Relaxed structures from a DFT study of Se on O's site in InGaZnO4 (P2/m); Ga and Zn ordered in rows, on the O site with 1 Ga at 1.94 Å and 3 In at 2.21 to 2.23 Å

They can include metastable forms, forms that only their symmetry keeps from distorting, and reference structures, such as a clean host or a free molecule. Many lattices were held, and may come from another functional. Learned potentials proposed many of the starting structures, and made any amorphous part.

A supercell with the defect (24 Ga, 24 In, 95 O, 1 Se and 24 Zn atoms, charge +4), relaxed in r2SCAN:
168
Lattice="-6.6269 -7.6318 8.5523 -6.6422 7.5823 -8.6074 -3.3892 -9.5682 -8.6349" pbc="T T T"
O -9.897 -1.982 -14.991
Ga -8.398 -2.955 -14.426
O -6.727 -5.718 -12.808
O -9.961 -0.112 -12.81
O -9.985 -5.741 -12.68
O -11.607 -2.89 -12.704
O -8.328 2.759 -12.664
O -8.354 -2.928 -12.612
In -11.658 -4.786 -11.668
In -10.012 -1.961 -11.602
In -8.351 0.874 -11.623
In -8.363 -4.854 -11.54
In -6.681 -1.941 -11.463
O -11.764 -6.768 -10.763
O -6.716 -3.892 -10.577
O -8.402 -1.004 -10.564
O -8.367 -6.775 -10.544
O -10.038 -3.856 -10.498
O -6.689 1.812 -10.483
Zn -11.675 -6.746 -8.767
Zn -5.045 -6.706 -8.704
Ga -6.756 -9.577 -8.628
Ga -8.379 -6.754 -8.593
Ga -10.031 -3.911 -8.573
Zn -6.689 -3.887 -8.604
Zn -8.319 -0.977 -8.61
Ga -6.68 1.859 -8.55
Ga -8.328 4.686 -8.581
O -13.371 -7.755 -8.498
Ga -4.997 -0.98 -8.527
Zn -3.582 -9.497 -8.398
O -10.002 -7.668 -8.354
O -6.738 -7.7 -8.411
O -8.41 -4.871 -8.434
O -6.684 3.749 -8.408
O -11.645 -4.838 -8.324
O -4.962 -4.8 -8.276
O -10.097 -1.969 -8.342
O -6.619 -1.921 -8.284
Ga -13.26 -9.547 -8.166
O -8.324 0.976 -8.213
O -6.747 -9.613 -6.482
O -14.971 -6.785 -6.502
O -8.407 -6.778 -6.487
O -10.032 -3.948 -6.492
O -5.017 -0.992 -6.453
O -8.318 4.714 -6.489
O -10.019 -9.568 -6.412
O -11.632 -6.744 -6.372
O -13.267 -3.874 -6.403
O -6.62 -3.851 -6.378
O -3.377 -3.876 -6.447
O -6.708 1.877 -6.38
O -4.933 4.872 -6.405
O -13.439 -9.667 -6.337
O -4.947 -6.703 -6.316
O -8.212 -0.949 -6.333
Ga -8.374 -10.506 -6.187
Ga -10.011 -7.685 -6.151
Ga -11.655 -4.856 -6.182
Ga -4.987 -4.81 -6.172
Zn -9.87 -2.012 -6.242
Ga -6.6 -1.962 -6.185
Zn -6.679 -7.668 -6.114
Ga -3.314 -7.615 -6.118
Zn -8.316 -4.851 -6.066
Zn -3.343 -1.943 -6.05
O -11.693 -1.104 -6.056
Ga -8.306 0.935 -6.146
O -9.937 1.918 -6.121
Zn -5.076 -10.536 -6.037
Zn -4.978 0.95 -6.049
Zn -6.622 3.813 -6.031
Zn -11.614 -10.569 -5.908
Zn -13.319 -7.613 -5.939
O -6.699 -13.174 -4.298
O -6.54 -2.006 -4.252
O -10.023 -13.262 -4.176
O -8.386 -10.476 -4.247
O -10 -7.687 -4.212
O -11.649 -4.852 -4.245
O -4.991 -4.799 -4.23
O -9.707 -2.092 -4.207
O -6.659 -7.653 -4.136
O -8.255 -4.843 -4.092
O -3.326 -1.939 -4.077
O -8.376 0.842 -4.146
O -4.967 0.938 -4.069
O -11.678 -10.478 -4.009
O -13.296 -7.717 -4.021
O -11.609 0.87 -3.983
In -11.616 -1.407 -3.911
In -9.952 2.086 -3.384
In -6.695 -9.558 -3.157
In -5.006 -6.699 -3.183
In -8.142 -1.097 -3.226
In -11.69 -12.408 -3.063
In -8.373 -12.334 -3.096
In -11.636 -6.732 -3.07
In -8.31 -6.743 -3.087
In -13.338 -3.964 -3.065
In -9.925 -3.954 -3.08
In -6.616 -3.891 -3.073
In -3.35 -3.85 -3.077
In -4.955 -0.987 -3.062
In -6.64 1.878 -3.064
In -3.329 1.902 -3.079
In -9.998 -9.547 -3.027
In -1.72 -1.001 -3.039
O -11.645 -2.984 -2.237
O -11.698 -14.357 -2.134
O -8.34 -14.27 -2.074
O -6.697 -11.425 -2.079
O -8.313 -8.632 -2.057
O -9.977 -5.82 -2.054
O -3.408 -5.775 -2.067
O -6.677 -0.066 -2.1
O -10.011 -11.464 -1.953
O -5.034 -8.573 -2.009
O -8.285 -2.898 -1.979
O -5.006 -2.909 -2.044
O -11.626 -8.594 -1.904
O -6.617 -5.787 -1.944
O -1.688 -2.879 -1.906
O -3.295 -0.005 -1.937
Se -11.449 -0.028 -1.807
Zn -11.619 -2.99 -0.256
Ga -5.012 -8.594 -0.162
O -11.473 -0.877 -0.16
Ga -8.336 -14.322 -0.105
Zn -6.68 -11.46 -0.106
Zn -8.329 -8.589 -0.092
Zn -9.967 -5.763 -0.075
Zn -3.368 -5.747 -0.128
Zn -5.005 -2.869 -0.076
Zn -6.658 -0.018 -0.11
Ga -9.992 -11.484 -0.012
Ga -6.661 -5.749 -0.032
Ga -8.335 -2.883 -0.042
O -8.436 -0.96 -0.033
O -8.373 -12.464 0.141
O -10.01 -9.601 0.176
O -11.685 -6.712 0.227
O -6.725 -3.874 0.204
O -1.761 -1.003 0.183
O -9.94 -15.223 0.27
O -6.559 -9.485 0.348
O -5.047 -6.771 0.315
O -8.251 -6.654 0.327
O -9.94 -3.808 0.262
O -3.298 -3.842 0.345
O -4.967 -0.924 0.283
O -8.369 -2.817 2.07
O -8.288 -8.552 2.212
O -6.675 -5.741 2.236
O -4.947 -2.807 2.205
Ga -6.729 -9.585 2.336
O -9.886 -5.671 2.277
Ga -8.288 -6.674 2.438
Ga -9.951 -3.786 2.439
Ga -3.32 -3.753 2.396
Zn -8.322 -12.433 2.515
Zn -4.989 -6.679 2.472
Zn -6.657 -3.78 2.469
O -6.879 -9.671 4.341
O -8.251 -6.735 4.42
In -6.674 -5.59 5.387
O -6.585 -7.505 6.697
